Relaxed crystal structures

NaSr6Ni3O12 (R32), relaxed in r2SCAN:
{"group": "R32", "cell": {"a": 9.486, "c": 10.964}, "sites": [["Sr", "9d", 0.368, 0, 0], ["Sr", "9e", 0.6415, 0, 0.5], ["Ni", "3a", 0, 0, 0], ["Na", "3b", 0, 0, 0.5], ["Ni", "6c", 0, 0, 0.2457], ["O", "18f", 0.1635, 0.0182, 0.8671], ["O", "18f", 0.8286, 0.9796, 0.6553]]}

Na2Sr9Ni4O18 (P321), relaxed in r2SCAN:
{"group": "P321", "cell": {"a": 9.507, "c": 11.017}, "sites": [["Sr", "3e", 0.3639, 0, 0], ["Sr", "6g", 0.0334, 0.3298, 0.3362], ["Sr", "3f", 0.6413, 0, 0.5], ["Sr", "6g", 0.3021, 0.321, 0.8319], ["Na", "1a", 0, 0, 0], ["Na", "1b", 0, 0, 0.5], ["Na", "2d", "1/3", "2/3", 0.1636], ["Ni", "2d", "1/3", "2/3", 0.6645], ["Ni", "2d", "1/3", "2/3", 0.9042], ["Ni", "2d", "1/3", "2/3", 0.4219], ["Ni", "2c", 0, 0, 0.2516], ["O", "6g", 0.1766, 0.0139, 0.8493], ["O", "6g", 0.8283, 0.9821, 0.649], ["O", "6g", 0.4961, 0.6958, 0.5393], ["O", "6g", 0.3729, 0.8306, 0.7855], ["O", "6g", 0.1626, 0.6427, 0.324], ["O", "6g", 0.3084, 0.4942, 0.0031]]}

Na2Ba9Ni4O18 (P321), relaxed in r2SCAN:
{"group": "P321", "cell": {"a": 10.054, "c": 11.265}, "sites": [["Ba", "3e", 0.3621, 0, 0], ["Ba", "6g", 0.0304, 0.3296, 0.337], ["Ba", "3f", 0.6444, 0, 0.5], ["Ba", "6g", 0.307, 0.3229, 0.8321], ["Na", "1a", 0, 0, 0], ["Na", "1b", 0, 0, 0.5], ["Na", "2d", "1/3", "2/3", 0.1641], ["Ni", "2d", "1/3", "2/3", 0.6648], ["Ni", "2d", "1/3", "2/3", 0.9029], ["Ni", "2d", "1/3", "2/3", 0.4244], ["Ni", "2c", 0, 0, 0.2513], ["O", "6g", 0.166, 0.0096, 0.849], ["O", "6g", 0.8381, 0.986, 0.6497], ["O", "6g", 0.4862, 0.6944, 0.5419], ["O", "6g", 0.3678, 0.8214, 0.7855], ["O", "6g", 0.1726, 0.6462, 0.326], ["O", "6g", 0.3109, 0.5039, 0.0018]]}

Na2Ba12Ni7O27 (P321), relaxed in r2SCAN:
{"group": "P321", "cell": {"a": 9.984, "c": 8.004}, "sites": [["Ba", "6g", 0.0217, 0.6863, 0.2514], ["Ba", "3f", 0.3385, 0, 0.5], ["Ba", "3e", 0.3609, 0, 0], ["Na", "2d", "1/3", "2/3", 0.7543], ["Ni", "1a", 0, 0, 0], ["Ni", "2c", 0, 0, 0.3398], ["Ni", "2d", "1/3", "2/3", 0.097], ["Ni", "2d", "1/3", "2/3", 0.4132], ["O", "6g", 0.1478, 0.006, 0.1901], ["O", "3f", 0.8597, 0, 0.5], ["O", "6g", 0.495, 0.8162, 0.9691], ["O", "6g", 0.1823, 0.5255, 0.2552], ["O", "6g", 0.182, 0.6734, 0.5387]]}

NaSr6NiTi2O12 (R32), relaxed in r2SCAN:
{"group": "R32", "cell": {"a": 9.694, "c": 11.111}, "sites": [["Sr", "9d", 0.3595, 0, 0], ["Sr", "9e", 0.6415, 0, 0.5], ["Ni", "3a", 0, 0, 0], ["Na", "3b", 0, 0, 0.5], ["Ti", "6c", 0, 0, 0.254], ["O", "18f", 0.1681, 0.0214, 0.8697], ["O", "18f", 0.8242, 0.9776, 0.6545]]}

K2Ba10Ca2Ni7O27 (C2), relaxed in r2SCAN:
{"group": "C2", "cell": {"a": 17.503, "b": 10.062, "c": 7.95, "beta": 90.28}, "sites": [["Ba", "4c", 0.3437, 0.6786, 0.255], ["Ba", "4c", 0.1707, 0.1357, 0.2605], ["Ba", "4c", 0.4852, 0.1814, 0.2582], ["Ba", "2b", 0, 0.3337, 0.5], ["K", "4c", 0.1673, 0.8304, 0.499], ["Ba", "2a", 0, 0.3591, 0], ["Ba", "4c", 0.1796, 0.8196, -0.0007], ["Ca", "4c", 0.3341, -0.002, 0.7491], ["Ni", "2a", 0, -0.0004, 0], ["Ni", "4c", -0.0003, 0.0026, 0.3397], ["Ni", "4c", 0.3343, -0.0018, 0.0945], ["Ni", "4c", 0.3352, -0.0029, 0.4087], ["O", "4c", 0.0026, 0.1472, 0.1906], ["O", "4c", 0.069, 0.9278, 0.1847], ["O", "4c", 0.9268, 0.9367, 0.186], ["O", "2b", 0, 0.8641, 0.5], ["O", "4c", 0.9313, 0.0728, 0.4995], ["O", "4c", 0.408, 0.0867, 0.9608], ["O", "4c", 0.3394, 0.8426, 0.9605], ["O", "4c", 0.2538, 0.0666, 0.9621], ["O", "4c", 0.2664, 0.9181, 0.2503], ["O", "4c", 0.3295, 0.1406, 0.2511], ["O", "4c", 0.4094, 0.934, 0.2506], ["O", "4c", 0.342, 0.8433, 0.539], ["O", "4c", 0.2569, 0.0677, 0.5384], ["O", "4c", 0.4113, 0.0758, 0.5402]]}

Ba2NiTaO6 (Fm-3m), relaxed in r2SCAN:
{"group": "Fm-3m", "cell": {"a": 8.033}, "sites": [["Ba", "8c", 0.25, 0.25, 0.25], ["Ni", "4a", 0, 0, 0], ["Ta", "4b", 0.5, 0.5, 0.5], ["O", "24e", 0.2511, 0, 0]]}

NaCa6NiGe2O12 (R32), relaxed in r2SCAN:
{"group": "R32", "cell": {"a": 9.147, "c": 10.727}, "sites": [["Ca", "9d", 0.3596, 0, 0], ["Ca", "9e", 0.645, 0, 0.5], ["Ni", "3a", 0, 0, 0], ["Na", "3b", 0, 0, 0.5], ["Ge", "6c", 0, 0, 0.2513], ["O", "18f", 0.1731, 0.0237, 0.8668], ["O", "18f", 0.8164, 0.9729, 0.6552]]}

LiCa6Ni3O12 (P1), relaxed in r2SCAN:
{"group": "P1", "cell": {"a": 6.23, "b": 6.298, "c": 6.251, "alpha": 91.76, "beta": 92.02, "gamma": 92.15}, "sites": [["Ca", "1a", 0.635, 0.365, 0], ["Ca", "1a", 0.3729, 0.003, 0.6243], ["Ca", "1a", 0.9987, 0.6294, 0.3725], ["Ca", "1a", 0.8571, 0.1447, 0.4958], ["Ca", "1a", 0.1357, 0.4962, 0.8616], ["Ca", "1a", 0.5033, 0.8619, 0.1351], ["Ni", "1a", 0.0243, 0.9685, 0.9941], ["Li", "1a", 0.4986, 0.5001, 0.4979], ["Ni", "1a", 0.2433, 0.2553, 0.2486], ["Ni", "1a", 0.7453, 0.7534, 0.745], ["O", "1a", 0.707, 0.0405, 0.8303], ["O", "1a", 0.9569, 0.313, 0.174], ["O", "1a", 0.039, 0.8428, 0.7132], ["O", "1a", 0.1491, 0.9642, 0.2765], ["O", "1a", 0.8438, 0.7274, 0.0343], ["O", "1a", 0.2651, 0.1575, 0.958], ["O", "1a", 0.7989, 0.4728, 0.6724], ["O", "1a", 0.526, 0.1934, 0.3199], ["O", "1a", 0.4662, 0.6745, 0.7988], ["O", "1a", 0.3315, 0.5309, 0.1974], ["O", "1a", 0.6704, 0.8006, 0.4645], ["O", "1a", 0.2032, 0.3271, 0.5318]]}
